Relaxed surfaces of CsNbBAsO6 (Pna21)

Miller indices refer to the conventional cell with roughly a = 8.1 Å, b = 7.7 Å, c = 9.9 Å. A slab's termination, or an adsorbate's site, needn't be the most stable one. Unless it was free, the lattice is the bulk crystal's, which may come from another functional.

A (100) slab (8 As, 8 B, 8 Cs, 8 Nb and 48 O atoms), relaxed in r2SCAN:
80
Lattice="7.8384 0 0 0 9.9007 0 0 0 32.9781" pbc="T T F"
Cs 2.822 0.317 7.937
O 6.015 0.074 8.155
As 7.182 2.933 9.489
O 4.427 8.551 9.855
Nb 5.989 9.812 9.886
O 4.535 1.444 10.064
B 4.497 2.782 10.243
O 5.661 3.561 10.249
O 7.33 8.387 10.221
O 1.847 8.479 10.209
O 7.299 1.38 10.291
O 3.29 3.45 10.4
O 3.387 6.194 10.426
B 0.672 7.74 10.391
O 0.482 3.767 10.548
O 0.771 6.424 10.745
Nb 2.046 4.858 10.965
As 3.362 7.86 11.028
O 5.682 9.747 12.18
Cs 1.7 1.016 12.284
Cs 6.157 5.971 12.287
O 2.185 4.767 12.718
As 4.546 2.906 13.734
O 7.389 8.513 13.945
Nb 5.833 9.746 13.956
O 7.173 1.39 14.1
O 4.466 1.259 14.338
O 4.518 8.3 14.332
B 7.26 2.716 14.384
O 2.152 8.44 14.379
O 6.107 3.504 14.456
B 3.315 7.676 14.516
O 0.63 3.337 14.576
O 0.535 6.176 14.571
O 3.22 6.358 14.845
O 3.504 3.604 14.955
Nb 1.916 4.795 14.989
As 0.614 7.837 15.151
O 6.093 9.717 16.214
Cs 2.224 0.994 16.444
Cs 5.615 5.944 16.534
O 1.745 4.766 16.765
As 7.224 2.887 17.827
O 4.335 8.554 18.023
Nb 5.922 9.745 17.989
O 4.618 1.407 18.133
O 7.303 1.225 18.407
O 7.208 8.287 18.402
B 4.524 2.726 18.462
O 1.731 8.454 18.522
O 3.32 3.35 18.646
O 5.686 3.49 18.599
O 3.372 6.21 18.64
B 0.578 7.667 18.594
O 0.666 6.341 18.878
O 0.449 3.562 19.033
Nb 2.006 4.795 19.022
As 3.292 7.856 19.244
O 5.654 9.717 20.26
Cs 1.682 1.02 20.691
Cs 6.138 5.967 20.695
O 2.157 4.796 20.798
As 4.477 2.909 21.95
Nb 5.792 9.808 22.013
O 7.067 1.474 22.233
O 7.356 8.717 22.43
O 4.451 1.243 22.552
B 7.167 2.789 22.588
O 4.549 8.401 22.579
O 0.539 6.33 22.687
B 3.341 7.733 22.735
O 2.178 8.511 22.729
O 0.509 3.436 22.758
O 5.992 3.528 22.769
O 3.304 6.395 22.914
O 3.412 3.601 23.123
Nb 1.85 4.862 23.092
As 0.657 7.883 23.489
O 1.824 5.024 24.823
Cs 5.016 5.267 25.041
